Relaxed structures from a DFT study of a free-standing (110) film of 4 cation layers cut from rutile (P42/mnm) TiO2; 2×1 cell, with 2 × (O replaced by NH) on each face per 38 Å² cell

They can include metastable forms, forms that only their symmetry keeps from distorting, and reference structures, such as a clean host or a free molecule. Many lattices were held, and may come from another functional. Learned potentials proposed many of the starting structures, and made any amorphous part.

A film (4 H, 4 N, 28 O and 16 Ti atoms), relaxed in r2SCAN+rVV10:
52
Lattice="5.9013 0 0 0 6.4826 0 0 0 28" pbc="T T F"
H 2.934 2.407 6.978
H 2.935 4.047 6.978
N 2.935 3.227 7.575
O 5.885 3.227 7.824
O 1.493 1.228 8.914
O 4.376 1.228 8.914
O 1.493 5.226 8.916
O 4.375 5.226 8.916
Ti 1.379 3.227 8.987
Ti 4.489 3.226 8.988
Ti 2.935 6.468 9.322
Ti 5.885 6.468 9.301
O 2.935 3.227 10.305
O 5.885 3.227 10.343
O 2.935 6.472 11.094
N 5.885 6.47 11.086
Ti 2.936 3.231 12.164
O 1.47 4.495 12.349
O 4.401 4.495 12.349
O 1.47 1.965 12.35
O 4.401 1.965 12.35
Ti 5.887 3.23 12.389
Ti 1.403 6.473 12.448
Ti 4.466 6.472 12.45
O 2.935 6.471 13.681
O 5.886 6.471 13.669
O 2.936 3.23 14.331
O 5.886 3.23 14.319
Ti 1.516 3.231 15.55
Ti 4.354 3.232 15.553
O 1.45 5.206 15.65
Ti 2.935 6.47 15.611
O 1.45 1.254 15.651
O 4.42 1.254 15.651
O 4.421 5.206 15.65
Ti 5.886 6.473 15.836
N 2.935 3.231 16.914
O 5.886 3.23 16.906
O 2.935 6.47 17.656
O 5.886 6.47 17.695
Ti 2.935 3.228 18.699
Ti 5.886 3.228 18.678
Ti 1.539 6.469 19.013
Ti 4.33 6.469 19.012
O 1.426 1.986 19.085
O 4.444 1.986 19.084
O 1.425 4.471 19.085
O 4.444 4.47 19.086
O 2.935 6.47 20.176
N 5.886 6.47 20.425
H 5.886 0.808 21.021
H 5.885 5.65 21.022

A film (4 H, 4 N, 28 O and 16 Ti atoms), relaxed in r2SCAN+rVV10:
52
Lattice="5.9013 0 0 0 6.4826 0 0 0 28" pbc="T T F"
H 5.9 2.422 6.982
H -0.001 4.066 6.982
N 0.001 3.244 7.576
O 2.953 3.245 7.849
O 1.437 1.25 8.924
O 4.467 1.249 8.923
O 1.438 5.24 8.923
O 4.467 5.24 8.923
Ti 1.541 3.245 8.99
Ti 4.37 3.245 8.999
Ti 0.002 0.003 9.328
Ti 2.953 0.004 9.317
O 0 3.245 10.326
O 2.952 3.245 10.357
O 0.001 0.003 11.103
N 2.951 0.003 11.089
Ti 5.899 3.243 12.242
Ti 2.949 3.244 12.289
O 1.476 1.98 12.357
O 4.427 1.979 12.357
O 1.476 4.509 12.357
O 4.426 4.508 12.357
Ti 1.5 0.002 12.47
Ti 4.392 0.002 12.462
O 0 0.003 13.668
O 2.95 0.002 13.687
O 0.001 3.245 14.332
O 2.95 3.244 14.313
Ti 1.503 3.245 15.533
Ti 4.395 3.244 15.534
O 1.475 1.268 15.642
O 4.426 1.267 15.642
O 1.476 5.222 15.644
O 4.426 5.221 15.644
Ti 2.951 0.007 15.71
Ti 0 0 15.758
O 0 3.244 16.897
N 2.951 3.243 16.909
O 2.951 0.005 17.643
O 0 0.005 17.674
Ti 0 3.245 18.672
Ti 2.951 3.245 18.682
Ti 1.536 0.004 19.004
Ti 4.365 0.004 19.006
O 1.437 2 19.077
O 4.466 2 19.078
O 1.436 4.492 19.075
O 4.465 4.492 19.076
O 2.951 0.004 20.152
N 0.001 0.004 20.424
H 0.002 0.826 21.017
H 0.001 5.666 21.018

A film (4 H, 4 N, 28 O and 16 Ti atoms), relaxed in r2SCAN+rVV10:
52
Lattice="5.9013 0 0 0 6.4826 0 0 0 28.2" pbc="T T F"
H 2.969 2.444 7.023
H 2.921 4.089 7.077
N 2.957 3.247 7.642
O 0.015 3.244 7.897
N 1.495 1.209 9.013
O 4.434 1.225 9.029
Ti 4.524 3.269 9.008
O 4.422 5.213 8.987
Ti 1.437 3.113 9.061
O 1.507 5.209 9.097
Ti 2.944 0.006 9.418
Ti 0.06 6.474 9.383
O 2.972 3.236 10.416
O 5.894 3.243 10.451
O 2.973 0.002 11.235
O 0.007 6.48 11.214
Ti 2.963 3.244 12.238
Ti 0.01 3.246 12.33
O 1.486 1.969 12.442
O 1.487 4.514 12.442
O 4.438 1.97 12.457
O 4.436 4.513 12.454
Ti 1.481 0.004 12.6
Ti 4.447 0.005 12.6
O 0.017 0 13.763
O 2.96 -0.001 13.772
O 0.014 3.243 14.428
O 2.958 3.242 14.438
Ti 1.493 3.239 15.6
Ti 4.429 3.238 15.601
O 4.438 1.273 15.743
O 4.44 5.212 15.747
O 1.488 1.273 15.758
O 1.488 5.211 15.758
Ti 2.963 6.481 15.87
Ti 0.009 6.48 15.963
O 0.003 3.24 16.965
O 2.969 3.245 16.986
O 2.982 0 17.75
O 0.003 0.006 17.785
Ti 0.031 3.236 18.782
Ti 2.916 3.25 18.817
Ti 1.539 0.129 19.139
O 1.469 4.516 19.103
N 1.48 2.034 19.187
O 4.443 2.017 19.172
O 4.455 4.512 19.213
Ti 4.352 6.456 19.193
O 2.961 6.481 20.303
N 0.019 6.477 20.559
H 0.056 5.636 21.124
H 0.008 0.798 21.177

A film (4 H, 4 N, 28 O and 16 Ti atoms), relaxed in r2SCAN+rVV10:
52
Lattice="5.9013 0 0 0 6.4826 0 0 0 28.2" pbc="T T F"
H -0.001 2.438 7.016
H 0.001 4.07 7.01
N 0 3.256 7.616
O 2.951 3.257 7.848
O 1.459 1.235 8.989
O 4.444 1.234 8.988
Ti 1.575 3.261 9.034
Ti 4.328 3.262 9.035
O 1.459 5.283 8.983
O 4.444 5.282 8.983
Ti 0.001 0.017 9.39
Ti 2.951 0.018 9.374
O 0 3.257 10.389
N 2.951 3.258 10.394
O 0 0.008 11.175
O 2.952 0.009 11.15
Ti 0.001 3.246 12.225
Ti 2.951 3.249 12.246
O 1.463 1.962 12.431
O 4.439 1.962 12.433
O 1.463 4.537 12.437
O 4.439 4.537 12.438
Ti 1.467 0.005 12.603
Ti 4.436 0.005 12.606
O 0.002 0.009 13.743
O 2.95 0.008 13.742
O 0.002 3.244 14.428
O 2.948 3.244 14.442
Ti 1.474 3.238 15.585
Ti 4.426 3.237 15.589
O 4.426 1.27 15.742
O 1.477 5.218 15.75
O 4.428 5.219 15.741
O 1.478 1.27 15.754
Ti 2.953 6.479 15.891
Ti 5.9 -0.001 15.976
O 2.957 3.248 16.99
O 5.894 3.243 16.966
O 5.893 0.004 17.791
O 2.97 6.48 17.755
Ti 0.021 3.238 18.78
Ti 2.907 3.254 18.811
O 1.457 4.516 19.107
Ti 1.524 0.134 19.152
N 1.467 2.031 19.186
O 4.432 2.014 19.173
O 4.443 4.513 19.214
Ti 4.341 6.459 19.204
O 2.95 0 20.312
N 0.007 6.476 20.569
H 0.045 5.632 21.13
H 5.894 0.795 21.19
